Relaxed structures from a DFT study of these cases:
- a 2-atom Pt cluster on bare AlN(10-10)
- a single Pt adatom on bare AlN(10-10)
- a 3-atom Pt cluster on bare AlN(10-10)
- a 4-atom Pt cluster on bare AlN(10-10)
- a 5-atom Pt cluster on bare AlN(10-10)
- a 6-atom Pt cluster on bare AlN(10-10)

They can include metastable forms and reference structures, such as a clean host or a free molecule. Learned potentials proposed many of the starting structures, and made any amorphous part.

A slab (Al48N48Pt3, net moment 2 μB), relaxed in r2SCAN+rVV10 with the first 48 atoms held:
99
Lattice="10.556 0 0 -4.6852 8.7729 0 0 0 27.4" pbc="T T F"
N 8.3 0.931 2
N 0.482 2.393 2
N 3.22 3.856 2
N 5.958 5.318 2
N -1.861 6.78 2
N 0.877 8.242 2
Al 1.306 0.851 2.201
Al 4.044 2.313 2.201
Al 6.782 3.775 2.201
Al -1.037 5.237 2.201
Al 1.701 6.699 2.201
Al 4.439 8.161 2.201
Al 6.656 0.716 2.763
N 3.024 0.928 2.84
Al -1.162 2.178 2.763
N 5.762 2.39 2.84
Al 1.576 3.64 2.763
N -2.057 3.853 2.84
Al 4.313 5.102 2.763
N 0.681 5.315 2.84
Al -3.505 6.564 2.763
N 3.419 6.777 2.84
Al -0.767 8.026 2.763
N -4.399 8.239 2.84
N 6.92 0.221 4.64
N -0.898 1.683 4.64
N 1.84 3.146 4.64
N 4.577 4.608 4.64
N -3.241 6.07 4.64
N -0.503 7.532 4.64
Al -0.01 0.019 4.68
Al 2.728 1.482 4.68
Al 5.466 2.944 4.68
Al -2.352 4.406 4.68
Al 0.386 5.868 4.68
Al 3.124 7.33 4.68
Al 5.277 0.003 5.512
N 1.644 0.218 5.535
Al 8.015 1.465 5.512
N 4.381 1.681 5.535
Al 0.197 2.927 5.512
N 7.119 3.143 5.535
Al 2.935 4.389 5.512
N -0.699 4.605 5.535
Al 5.672 5.852 5.512
N 2.039 6.067 5.535
Al -2.146 7.314 5.512
N 4.776 7.529 5.535
Al 1.366 0.736 7.343
N 8.287 0.952 7.32
Al 4.104 2.196 7.339
N 0.467 2.411 7.327
Al 6.845 3.66 7.339
N 3.208 3.872 7.326
Al -0.974 5.123 7.343
N 5.95 5.337 7.326
Al 1.76 6.587 7.344
N -1.867 6.803 7.327
Al 4.499 8.05 7.344
N 0.867 8.264 7.32
Al 6.642 0.741 8.2
N 3.014 0.955 8.219
Al 9.367 2.201 8.197
N 5.748 2.416 8.216
Al 1.55 3.675 8.18
N 8.482 3.876 8.219
Al 4.292 5.142 8.173
N 0.666 5.338 8.215
Al -3.52 6.605 8.18
N 3.407 6.799 8.207
Al -0.772 8.061 8.197
N -4.41 8.265 8.215
N 6.934 0.195 9.995
N 9.671 1.655 10.021
Al 5.48 2.917 10.037
N 1.846 3.121 10.027
N 4.59 4.584 10.021
N -3.224 6.051 10.027
N -0.487 7.504 10.021
Al 2.709 1.435 10.067
Al -2.303 4.396 10.067
Al 0.401 5.832 10.092
Al 3.138 7.302 10.078
Al -4.674 8.76 10.092
Al 0.128 3.029 10.68
Al 2.866 4.513 10.657
Al 5.608 5.978 10.657
Al -2.193 7.428 10.68
Al 5.28 0.02 10.803
Al 7.999 1.472 10.803
N 4.377 1.655 10.805
N 7.143 3.131 10.804
N 2.046 6.056 10.843
N 4.782 7.516 10.843
N 1.654 0.194 10.865
N -0.685 4.582 10.864
Pt 4.905 1.28 12.801
Pt 7.162 2.486 12.801
Pt 6.491 1.024 14.685

A slab (Al48N48Pt3, net moment 2 μB), relaxed in r2SCAN+rVV10 with the first 48 atoms held:
99
Lattice="10.556 0 0 -4.6852 8.7729 0 0 0 27.4" pbc="T T F"
N 8.3 0.931 2
N 0.482 2.393 2
N 3.22 3.856 2
N 5.958 5.318 2
N -1.861 6.78 2
N 0.877 8.242 2
Al 1.306 0.851 2.201
Al 4.044 2.313 2.201
Al 6.782 3.775 2.201
Al -1.037 5.237 2.201
Al 1.701 6.699 2.201
Al 4.439 8.161 2.201
Al 6.656 0.716 2.763
N 3.024 0.928 2.84
Al -1.162 2.178 2.763
N 5.762 2.39 2.84
Al 1.576 3.64 2.763
N -2.057 3.853 2.84
Al 4.313 5.102 2.763
N 0.681 5.315 2.84
Al -3.505 6.564 2.763
N 3.419 6.777 2.84
Al -0.767 8.026 2.763
N -4.399 8.239 2.84
N 6.92 0.221 4.64
N -0.898 1.683 4.64
N 1.84 3.146 4.64
N 4.577 4.608 4.64
N -3.241 6.07 4.64
N -0.503 7.532 4.64
Al -0.01 0.019 4.68
Al 2.728 1.482 4.68
Al 5.466 2.944 4.68
Al -2.352 4.406 4.68
Al 0.386 5.868 4.68
Al 3.124 7.33 4.68
Al 5.277 0.003 5.512
N 1.644 0.218 5.535
Al 8.015 1.465 5.512
N 4.381 1.681 5.535
Al 0.197 2.927 5.512
N 7.119 3.143 5.535
Al 2.935 4.389 5.512
N -0.699 4.605 5.535
Al 5.672 5.852 5.512
N 2.039 6.067 5.535
Al -2.146 7.314 5.512
N 4.776 7.529 5.535
Al 1.365 0.74 7.342
N 8.308 0.96 7.33
Al 4.101 2.205 7.335
N 0.474 2.414 7.314
Al 6.84 3.665 7.342
N 3.21 3.874 7.297
Al -0.984 5.117 7.348
N 5.944 5.336 7.314
Al 1.762 6.585 7.345
N -1.889 6.789 7.33
Al 4.509 8.051 7.348
N 0.866 8.263 7.328
Al 6.662 0.73 8.175
N 3.022 0.929 8.222
Al -1.153 2.217 8.212
N 5.762 2.393 8.222
Al 1.553 3.702 8.175
N 8.473 3.867 8.248
Al 4.275 5.155 8.175
N 0.651 5.358 8.207
Al 7.013 6.578 8.212
N 3.4 6.826 8.207
Al -0.783 8.029 8.176
N -4.397 8.269 8.248
N 1.853 3.151 9.921
N 4.565 4.6 9.921
N 6.953 0.193 10.035
Al 2.723 1.508 10.013
N -0.88 1.661 10.046
Al 5.447 2.963 10.013
N 7.324 6.042 10.046
N -0.498 7.488 10.035
Al -2.27 4.401 10.099
Al 0.437 5.773 10.108
Al 3.174 7.235 10.108
Al 5.819 8.721 10.099
Al 5.253 0.048 10.663
Al 7.993 1.533 10.701
Al -2.19 7.37 10.701
N 4.408 1.63 10.835
N 1.656 0.204 10.918
Al 0.249 2.966 10.89
N 7.124 3.124 10.918
Al 2.914 4.428 10.851
N -0.655 4.535 10.889
Al 5.611 5.83 10.89
N 2.062 6.023 10.859
N 4.81 7.454 10.889
Pt 1.542 1.511 12.488
Pt 3.76 2.844 12.534
Pt 6.102 3.946 12.488

A slab (Al48N48Pt3, net moment 2 μB), relaxed in r2SCAN+rVV10 with the first 48 atoms held:
99
Lattice="10.556 0 0 -4.6852 8.7729 0 0 0 27.4" pbc="T T F"
N 8.3 0.931 2
N 0.482 2.393 2
N 3.22 3.856 2
N 5.958 5.318 2
N -1.861 6.78 2
N 0.877 8.242 2
Al 1.306 0.851 2.201
Al 4.044 2.313 2.201
Al 6.782 3.775 2.201
Al -1.037 5.237 2.201
Al 1.701 6.699 2.201
Al 4.439 8.161 2.201
Al 6.656 0.716 2.763
N 3.024 0.928 2.84
Al -1.162 2.178 2.763
N 5.762 2.39 2.84
Al 1.576 3.64 2.763
N -2.057 3.853 2.84
Al 4.313 5.102 2.763
N 0.681 5.315 2.84
Al -3.505 6.564 2.763
N 3.419 6.777 2.84
Al -0.767 8.026 2.763
N -4.399 8.239 2.84
N 6.92 0.221 4.64
N -0.898 1.683 4.64
N 1.84 3.146 4.64
N 4.577 4.608 4.64
N -3.241 6.07 4.64
N -0.503 7.532 4.64
Al -0.01 0.019 4.68
Al 2.728 1.482 4.68
Al 5.466 2.944 4.68
Al -2.352 4.406 4.68
Al 0.386 5.868 4.68
Al 3.124 7.33 4.68
Al 5.277 0.003 5.512
N 1.644 0.218 5.535
Al 8.015 1.465 5.512
N 4.381 1.681 5.535
Al 0.197 2.927 5.512
N 7.119 3.143 5.535
Al 2.935 4.389 5.512
N -0.699 4.605 5.535
Al 5.672 5.852 5.512
N 2.039 6.067 5.535
Al -2.146 7.314 5.512
N 4.776 7.529 5.535
Al 1.36 0.74 7.341
N 8.299 0.955 7.328
Al 4.104 2.2 7.348
N 0.466 2.408 7.302
N 3.212 3.874 7.31
Al -0.983 5.119 7.33
N 5.937 5.335 7.339
Al 1.772 6.591 7.332
N -1.877 6.794 7.321
N 0.875 8.267 7.326
Al 6.846 3.66 7.358
Al 4.502 8.044 7.358
Al 6.649 0.757 8.188
N 3.007 0.933 8.213
Al -1.162 2.225 8.205
N 5.748 2.417 8.229
Al 1.551 3.666 8.165
N -2.062 3.892 8.239
Al 4.279 5.118 8.21
N 0.666 5.344 8.168
Al 7.032 6.587 8.188
N 3.399 6.796 8.242
Al -0.787 8.061 8.156
N -4.4 8.26 8.245
N 1.859 3.106 9.906
N 6.944 0.198 10.035
N -0.881 1.685 10.006
Al 0.389 5.832 9.971
N -3.222 6.035 10.044
N -0.5 7.51 9.995
Al 10.517 0.003 10.095
Al 2.758 1.483 10.056
Al 5.49 2.913 10.114
Al -2.303 4.353 10.125
N 4.564 4.576 10.061
Al 3.143 7.293 10.112
Al 5.222 0.112 10.651
Al 7.981 1.583 10.683
Al 5.605 5.946 10.684
Al -2.182 7.384 10.678
N 4.391 1.647 10.846
Al 2.846 4.398 10.778
N 1.996 6.043 10.827
N 1.663 0.176 10.921
Al 0.257 2.943 10.923
N 7.14 3.124 10.875
N -0.614 4.584 10.855
N 4.789 7.497 10.871
Pt 1.121 1.37 12.526
Pt 1.177 4.846 12.493
Pt 0.709 3.098 14.17

A slab (Al48N48Pt3, net moment 2 μB), relaxed in PBEsol with the first 48 atoms held:
99
Lattice="10.556 0 0 -4.6852 8.7729 0 0 0 27.4" pbc="T T F"
N 8.3 0.931 2
N 0.482 2.393 2
N 3.22 3.856 2
N 5.958 5.318 2
N -1.861 6.78 2
N 0.877 8.242 2
Al 1.306 0.851 2.201
Al 4.044 2.313 2.201
Al 6.782 3.775 2.201
Al -1.037 5.237 2.201
Al 1.701 6.699 2.201
Al 4.439 8.161 2.201
Al 6.656 0.716 2.763
N 3.024 0.928 2.84
Al -1.162 2.178 2.763
N 5.762 2.39 2.84
Al 1.576 3.64 2.763
N -2.057 3.853 2.84
Al 4.313 5.102 2.763
N 0.681 5.315 2.84
Al -3.505 6.564 2.763
N 3.419 6.777 2.84
Al -0.767 8.026 2.763
N -4.399 8.239 2.84
N 6.92 0.221 4.64
N -0.898 1.683 4.64
N 1.84 3.146 4.64
N 4.577 4.608 4.64
N -3.241 6.07 4.64
N -0.503 7.532 4.64
Al -0.01 0.019 4.68
Al 2.728 1.482 4.68
Al 5.466 2.944 4.68
Al -2.352 4.406 4.68
Al 0.386 5.868 4.68
Al 3.124 7.33 4.68
Al 5.277 0.003 5.512
N 1.644 0.218 5.535
Al 8.015 1.465 5.512
N 4.381 1.681 5.535
Al 0.197 2.927 5.512
N 7.119 3.143 5.535
Al 2.935 4.389 5.512
N -0.699 4.605 5.535
Al 5.672 5.852 5.512
N 2.039 6.067 5.535
Al -2.146 7.314 5.512
N 4.776 7.529 5.535
Al 1.367 0.739 7.349
N 8.31 0.963 7.334
Al 4.103 2.203 7.344
N 0.475 2.415 7.319
Al 6.84 3.663 7.349
N 3.21 3.874 7.301
N 5.943 5.336 7.319
Al 1.762 6.586 7.349
N -1.892 6.789 7.334
N 0.865 8.265 7.332
Al -0.986 5.116 7.354
Al 4.511 8.052 7.354
Al 6.664 0.729 8.188
N 3.022 0.93 8.24
Al -1.15 2.217 8.226
N 5.761 2.393 8.24
Al 1.554 3.703 8.182
Al 4.274 5.155 8.182
N 0.649 5.36 8.218
Al 7.012 6.576 8.226
N 3.399 6.829 8.218
Al -0.783 8.027 8.188
N 8.471 3.868 8.263
N -4.396 8.271 8.263
N 1.853 3.156 9.933
N 4.561 4.603 9.933
N 6.96 0.188 10.045
Al 2.72 1.507 10.037
Al 5.449 2.965 10.037
N -0.497 7.481 10.045
N -0.873 1.663 10.061
Al -2.268 4.397 10.119
Al 0.438 5.766 10.12
N 7.318 6.037 10.061
Al 3.179 7.23 10.12
Al 5.821 8.718 10.119
Al 5.261 0.033 10.682
Al 7.999 1.528 10.723
Al -2.189 7.362 10.723
N 4.412 1.622 10.867
Al 0.253 2.967 10.916
Al 2.914 4.428 10.875
N -0.657 4.541 10.924
Al 5.608 5.827 10.916
N 2.058 6.03 10.892
N 4.806 7.458 10.924
N 1.655 0.2 10.956
N 7.128 3.123 10.956
Pt 1.558 1.516 12.497
Pt 3.777 2.812 12.524
Pt 6.089 3.935 12.497

A slab (Al48N48Pt3), relaxed in rev-vdW-DF2 with the first 48 atoms held:
99
Lattice="10.556 0 0 -4.6852 8.7729 0 0 0 27.4" pbc="T T F"
N 8.3 0.931 2
N 0.482 2.393 2
N 3.22 3.856 2
N 5.958 5.318 2
N -1.861 6.78 2
N 0.877 8.242 2
Al 1.306 0.851 2.201
Al 4.044 2.313 2.201
Al 6.782 3.775 2.201
Al -1.037 5.237 2.201
Al 1.701 6.699 2.201
Al 4.439 8.161 2.201
Al 6.656 0.716 2.763
N 3.024 0.928 2.84
Al -1.162 2.178 2.763
N 5.762 2.39 2.84
Al 1.576 3.64 2.763
N -2.057 3.853 2.84
Al 4.313 5.102 2.763
N 0.681 5.315 2.84
Al -3.505 6.564 2.763
N 3.419 6.777 2.84
Al -0.767 8.026 2.763
N -4.399 8.239 2.84
N 6.92 0.221 4.64
N -0.898 1.683 4.64
N 1.84 3.146 4.64
N 4.577 4.608 4.64
N -3.241 6.07 4.64
N -0.503 7.532 4.64
Al -0.01 0.019 4.68
Al 2.728 1.482 4.68
Al 5.466 2.944 4.68
Al -2.352 4.406 4.68
Al 0.386 5.868 4.68
Al 3.124 7.33 4.68
Al 5.277 0.003 5.512
N 1.644 0.218 5.535
Al 8.015 1.465 5.512
N 4.381 1.681 5.535
Al 0.197 2.927 5.512
N 7.119 3.143 5.535
Al 2.935 4.389 5.512
N -0.699 4.605 5.535
Al 5.672 5.852 5.512
N 2.039 6.067 5.535
Al -2.146 7.314 5.512
N 4.776 7.529 5.535
N 8.309 0.963 7.341
Al 4.102 2.204 7.348
N 0.475 2.415 7.326
N 3.209 3.876 7.308
N 5.943 5.337 7.326
N -1.892 6.79 7.341
N 0.865 8.265 7.337
Al 1.366 0.738 7.354
Al 6.842 3.663 7.354
Al -0.984 5.115 7.36
Al 1.762 6.585 7.356
Al 4.511 8.05 7.36
Al 6.662 0.729 8.199
N 3.022 0.932 8.248
Al -1.15 2.215 8.24
N 5.76 2.395 8.248
Al 1.554 3.7 8.198
Al 4.275 5.153 8.198
N 0.65 5.359 8.231
Al 7.013 6.575 8.24
N 3.4 6.827 8.231
Al -0.782 8.028 8.199
N 8.473 3.868 8.274
N -4.397 8.27 8.274
Al 2.713 1.5 10.047
Al 5.459 2.966 10.046
N 1.853 3.155 9.956
N 4.562 4.602 9.956
N 6.956 0.192 10.061
N -0.867 1.664 10.084
Al -2.272 4.393 10.135
Al 0.435 5.773 10.137
N 7.314 6.033 10.084
Al 3.175 7.236 10.137
N -0.499 7.486 10.061
Al 5.828 8.718 10.135
Al 5.265 0.026 10.726
Al 8.005 1.521 10.759
Al -2.187 7.353 10.759
N 4.41 1.627 10.882
Al 2.912 4.431 10.904
N -0.66 4.545 10.942
N 2.055 6.036 10.91
N 4.804 7.463 10.941
N 1.659 0.193 10.968
Al 0.255 2.972 10.951
N 7.131 3.116 10.968
Al 5.603 5.828 10.951
Pt 1.575 1.53 12.558
Pt 3.782 2.803 12.564
Pt 6.068 3.929 12.558

A slab (Al48N48Pt3, net moment 2 μB), relaxed in PBEsol with the first 48 atoms held:
99
Lattice="10.556 0 0 -4.6852 8.7729 0 0 0 27.4" pbc="T T F"
N 8.3 0.931 2
N 0.482 2.393 2
N 3.22 3.856 2
N 5.958 5.318 2
N -1.861 6.78 2
N 0.877 8.242 2
Al 1.306 0.851 2.201
Al 4.044 2.313 2.201
Al 6.782 3.775 2.201
Al -1.037 5.237 2.201
Al 1.701 6.699 2.201
Al 4.439 8.161 2.201
Al 6.656 0.716 2.763
N 3.024 0.928 2.84
Al -1.162 2.178 2.763
N 5.762 2.39 2.84
Al 1.576 3.64 2.763
N -2.057 3.853 2.84
Al 4.313 5.102 2.763
N 0.681 5.315 2.84
Al -3.505 6.564 2.763
N 3.419 6.777 2.84
Al -0.767 8.026 2.763
N -4.399 8.239 2.84
N 6.92 0.221 4.64
N -0.898 1.683 4.64
N 1.84 3.146 4.64
N 4.577 4.608 4.64
N -3.241 6.07 4.64
N -0.503 7.532 4.64
Al -0.01 0.019 4.68
Al 2.728 1.482 4.68
Al 5.466 2.944 4.68
Al -2.352 4.406 4.68
Al 0.386 5.868 4.68
Al 3.124 7.33 4.68
Al 5.277 0.003 5.512
N 1.644 0.218 5.535
Al 8.015 1.465 5.512
N 4.381 1.681 5.535
Al 0.197 2.927 5.512
N 7.119 3.143 5.535
Al 2.935 4.389 5.512
N -0.699 4.605 5.535
Al 5.672 5.852 5.512
N 2.039 6.067 5.535
Al -2.146 7.314 5.512
N 4.776 7.529 5.535
Al 1.359 0.738 7.348
N 8.3 0.956 7.335
N 0.465 2.409 7.306
N 3.212 3.874 7.314
Al -0.984 5.118 7.335
N 5.935 5.337 7.342
Al 1.774 6.591 7.338
N -1.878 6.795 7.326
N 0.876 8.269 7.33
Al 4.104 2.198 7.354
Al 6.847 3.66 7.361
Al 4.503 8.043 7.367
Al 6.651 0.757 8.2
N 3.004 0.935 8.23
Al -1.16 2.224 8.219
N 5.748 2.419 8.241
Al 1.552 3.665 8.174
Al 4.279 5.117 8.222
N 0.667 5.345 8.178
Al 7.031 6.589 8.199
Al -0.785 8.061 8.166
N -2.063 3.892 8.251
N 3.396 6.796 8.26
N -4.402 8.265 8.265
N 1.853 3.109 9.92
N -0.877 1.695 10.028
Al 0.394 5.828 9.984
N -0.492 7.51 10.003
Al 10.518 0.007 10.126
N 6.947 0.195 10.051
Al 2.756 1.483 10.078
Al 5.492 2.913 10.124
Al -2.308 4.349 10.134
N 4.565 4.577 10.072
N 7.332 6.032 10.051
Al 3.145 7.288 10.133
Al 5.22 0.12 10.662
Al 7.98 1.586 10.7
Al 5.605 5.951 10.697
Al -2.171 7.369 10.694
Al 2.856 4.387 10.802
N 4.387 1.659 10.878
N 7.134 3.13 10.908
N -0.627 4.601 10.881
N 1.994 6.044 10.875
N 4.785 7.504 10.913
N 1.669 0.163 10.962
Al 0.255 2.956 10.962
Pt 1.165 1.362 12.529
Pt 1.188 4.856 12.501
Pt 0.756 3.116 14.152

A slab (Al48N48Pt3, net moment 2 μB), relaxed in rev-vdW-DF2 with the first 48 atoms held:
99
Lattice="10.556 0 0 -4.6852 8.7729 0 0 0 27.4" pbc="T T F"
N 8.3 0.931 2
N 0.482 2.393 2
N 3.22 3.856 2
N 5.958 5.318 2
N -1.861 6.78 2
N 0.877 8.242 2
Al 1.306 0.851 2.201
Al 4.044 2.313 2.201
Al 6.782 3.775 2.201
Al -1.037 5.237 2.201
Al 1.701 6.699 2.201
Al 4.439 8.161 2.201
Al 6.656 0.716 2.763
N 3.024 0.928 2.84
Al -1.162 2.178 2.763
N 5.762 2.39 2.84
Al 1.576 3.64 2.763
N -2.057 3.853 2.84
Al 4.313 5.102 2.763
N 0.681 5.315 2.84
Al -3.505 6.564 2.763
N 3.419 6.777 2.84
Al -0.767 8.026 2.763
N -4.399 8.239 2.84
N 6.92 0.221 4.64
N -0.898 1.683 4.64
N 1.84 3.146 4.64
N 4.577 4.608 4.64
N -3.241 6.07 4.64
N -0.503 7.532 4.64
Al -0.01 0.019 4.68
Al 2.728 1.482 4.68
Al 5.466 2.944 4.68
Al -2.352 4.406 4.68
Al 0.386 5.868 4.68
Al 3.124 7.33 4.68
Al 5.277 0.003 5.512
N 1.644 0.218 5.535
Al 8.015 1.465 5.512
N 4.381 1.681 5.535
Al 0.197 2.927 5.512
N 7.119 3.143 5.535
Al 2.935 4.389 5.512
N -0.699 4.605 5.535
Al 5.672 5.852 5.512
N 2.039 6.067 5.535
Al -2.146 7.314 5.512
N 4.776 7.529 5.535
N 8.299 0.957 7.341
N 0.465 2.41 7.313
N 3.212 3.875 7.321
Al -0.983 5.117 7.343
N 5.937 5.338 7.346
Al 1.773 6.59 7.345
N -1.877 6.796 7.332
N 0.875 8.268 7.336
Al 1.359 0.738 7.354
Al 4.105 2.197 7.36
Al 6.846 3.659 7.366
Al 4.502 8.043 7.372
Al 6.651 0.755 8.213
N 3.005 0.935 8.24
Al -1.161 2.224 8.232
Al 1.552 3.664 8.19
Al 4.282 5.118 8.231
N 0.667 5.345 8.195
Al 7.032 6.588 8.211
Al -0.784 8.058 8.182
N 5.748 2.418 8.253
N -2.065 3.892 8.26
N 3.398 6.797 8.271
N -4.403 8.264 8.273
N 1.855 3.109 9.943
N -0.874 1.692 10.046
Al 0.393 5.821 10.012
N -0.493 7.508 10.026
Al 10.52 0.005 10.136
N 6.947 0.195 10.07
Al 2.756 1.48 10.089
Al 5.493 2.911 10.142
N 4.572 4.577 10.084
N -3.224 6.036 10.069
Al -2.311 4.35 10.15
Al 3.147 7.289 10.15
Al 5.223 0.113 10.702
Al 7.987 1.579 10.739
Al 5.609 5.944 10.736
Al -2.171 7.37 10.733
Al 2.868 4.383 10.827
N 4.387 1.655 10.893
N 7.136 3.125 10.925
N -0.632 4.588 10.892
N 2.001 6.037 10.888
N 4.788 7.502 10.928
N 1.665 0.172 10.975
Al 0.259 2.958 10.988
Pt 1.159 1.364 12.587
Pt 1.263 4.868 12.587
Pt 0.832 3.122 14.258

A slab (Al48N48Pt4, net moment 2 μB), relaxed in r2SCAN+rVV10 with the first 48 atoms held:
100
Lattice="10.556 0 0 -4.6852 8.7729 0 0 0 27.4" pbc="T T F"
N 8.3 0.931 2
N 0.482 2.393 2
N 3.22 3.856 2
N 5.958 5.318 2
N -1.861 6.78 2
N 0.877 8.242 2
Al 1.306 0.851 2.201
Al 4.044 2.313 2.201
Al 6.782 3.775 2.201
Al -1.037 5.237 2.201
Al 1.701 6.699 2.201
Al 4.439 8.161 2.201
Al 6.656 0.716 2.763
N 3.024 0.928 2.84
Al -1.162 2.178 2.763
N 5.762 2.39 2.84
Al 1.576 3.64 2.763
N -2.057 3.853 2.84
Al 4.313 5.102 2.763
N 0.681 5.315 2.84
Al -3.505 6.564 2.763
N 3.419 6.777 2.84
Al -0.767 8.026 2.763
N -4.399 8.239 2.84
N 6.92 0.221 4.64
N -0.898 1.683 4.64
N 1.84 3.146 4.64
N 4.577 4.608 4.64
N -3.241 6.07 4.64
N -0.503 7.532 4.64
Al -0.01 0.019 4.68
Al 2.728 1.482 4.68
Al 5.466 2.944 4.68
Al -2.352 4.406 4.68
Al 0.386 5.868 4.68
Al 3.124 7.33 4.68
Al 5.277 0.003 5.512
N 1.644 0.218 5.535
Al 8.015 1.465 5.512
N 4.381 1.681 5.535
Al 0.197 2.927 5.512
N 7.119 3.143 5.535
Al 2.935 4.389 5.512
N -0.699 4.605 5.535
Al 5.672 5.852 5.512
N 2.039 6.067 5.535
Al -2.146 7.314 5.512
N 4.776 7.529 5.535
Al 1.364 0.737 7.347
N 8.284 0.946 7.303
Al 4.096 2.2 7.348
N 0.479 2.411 7.308
Al 6.83 3.663 7.32
Al -0.968 5.135 7.322
N 5.94 5.334 7.316
N -1.867 6.804 7.319
Al 4.493 8.053 7.343
N 0.87 8.265 7.338
N 3.202 3.881 7.353
Al 1.773 6.588 7.352
Al 6.666 0.748 8.214
N 3 0.967 8.236
Al 9.386 2.187 8.166
N 5.756 2.416 8.219
Al 1.544 3.635 8.231
N -2.06 3.862 8.16
Al 4.304 5.15 8.214
N 0.671 5.323 8.221
Al 7.022 6.611 8.175
Al -0.797 8.073 8.197
N 6.132 8.258 8.213
N 3.414 6.817 8.26
N -0.877 1.643 9.912
Al 8.193 4.405 9.908
N 7.315 6.049 9.943
N 6.966 0.231 10.05
Al 5.407 2.899 10.034
N 4.579 4.598 10.042
Al 0.462 5.888 10.027
N -0.467 7.516 10.017
Al 2.726 1.42 10.137
N 1.788 3.099 10.111
Al 3.143 7.306 10.132
Al -4.635 8.752 10.066
Al 5.245 0.121 10.67
Al 2.862 4.475 10.69
N 7.124 3.118 10.764
N -0.699 4.601 10.757
Al -2.159 7.31 10.813
N 1.681 0.116 10.863
N 4.392 1.658 10.874
Al 0.083 2.869 10.927
Al 5.745 5.793 10.943
N 2.054 6.039 10.887
Al 8.108 1.485 10.955
N 4.838 7.449 10.982
Pt 6.991 4.126 12.476
Pt -1.28 5.337 12.5
Pt 4.508 8.751 12.536
Pt -1.228 2.483 12.983

A slab (Al48N48Pt4, net moment 2 μB), relaxed in r2SCAN+rVV10 with the first 48 atoms held:
100
Lattice="10.556 0 0 -4.6852 8.7729 0 0 0 27.4" pbc="T T F"
N 8.3 0.931 2
N 0.482 2.393 2
N 3.22 3.856 2
N 5.958 5.318 2
N -1.861 6.78 2
N 0.877 8.242 2
Al 1.306 0.851 2.201
Al 4.044 2.313 2.201
Al 6.782 3.775 2.201
Al -1.037 5.237 2.201
Al 1.701 6.699 2.201
Al 4.439 8.161 2.201
Al 6.656 0.716 2.763
N 3.024 0.928 2.84
Al -1.162 2.178 2.763
N 5.762 2.39 2.84
Al 1.576 3.64 2.763
N -2.057 3.853 2.84
Al 4.313 5.102 2.763
N 0.681 5.315 2.84
Al -3.505 6.564 2.763
N 3.419 6.777 2.84
Al -0.767 8.026 2.763
N -4.399 8.239 2.84
N 6.92 0.221 4.64
N -0.898 1.683 4.64
N 1.84 3.146 4.64
N 4.577 4.608 4.64
N -3.241 6.07 4.64
N -0.503 7.532 4.64
Al -0.01 0.019 4.68
Al 2.728 1.482 4.68
Al 5.466 2.944 4.68
Al -2.352 4.406 4.68
Al 0.386 5.868 4.68
Al 3.124 7.33 4.68
Al 5.277 0.003 5.512
N 1.644 0.218 5.535
Al 8.015 1.465 5.512
N 4.381 1.681 5.535
Al 0.197 2.927 5.512
N 7.119 3.143 5.535
Al 2.935 4.389 5.512
N -0.699 4.605 5.535
Al 5.672 5.852 5.512
N 2.039 6.067 5.535
Al -2.146 7.314 5.512
N 4.776 7.529 5.535
Al 1.364 0.742 7.343
N 8.301 0.954 7.33
Al 4.098 2.199 7.342
N 0.473 2.414 7.306
Al 6.842 3.658 7.344
N 3.208 3.873 7.305
Al -0.979 5.119 7.343
N 5.94 5.337 7.322
Al 1.764 6.588 7.34
N -1.874 6.797 7.326
N 0.871 8.264 7.326
Al 4.504 8.046 7.354
Al 6.653 0.743 8.181
N 3.018 0.931 8.235
Al -1.16 2.229 8.207
N 5.745 2.398 8.221
Al 1.547 3.69 8.174
N 8.479 3.882 8.214
Al 4.28 5.128 8.185
N 0.664 5.363 8.208
Al 7.032 6.586 8.185
N 3.396 6.802 8.235
Al -0.778 8.044 8.176
N -4.399 8.262 8.238
N 1.846 3.142 9.911
N 6.941 0.188 10.039
Al 2.713 1.496 10.046
N -0.875 1.673 10.017
N 4.604 4.587 9.979
N -3.226 6.044 10.033
N -0.493 7.512 10.036
Al 5.521 2.947 10.06
Al -2.306 4.352 10.1
Al 0.388 5.785 10.076
Al 3.159 7.276 10.105
Al 5.833 8.767 10.09
Al 5.243 0.084 10.683
Al 7.983 1.581 10.674
Al 5.607 5.943 10.676
Al -2.193 7.385 10.696
Al 2.961 4.319 10.841
N 1.643 0.187 10.918
N 4.413 1.664 10.869
Al 0.224 2.997 10.901
N 7.136 3.115 10.86
N -0.681 4.563 10.851
N 2.043 6.018 10.875
N 4.793 7.496 10.874
Pt 1.31 1.524 12.529
Pt 3.607 2.611 12.567
Pt 1.999 5.239 12.796
Pt 1.789 3.288 14.286
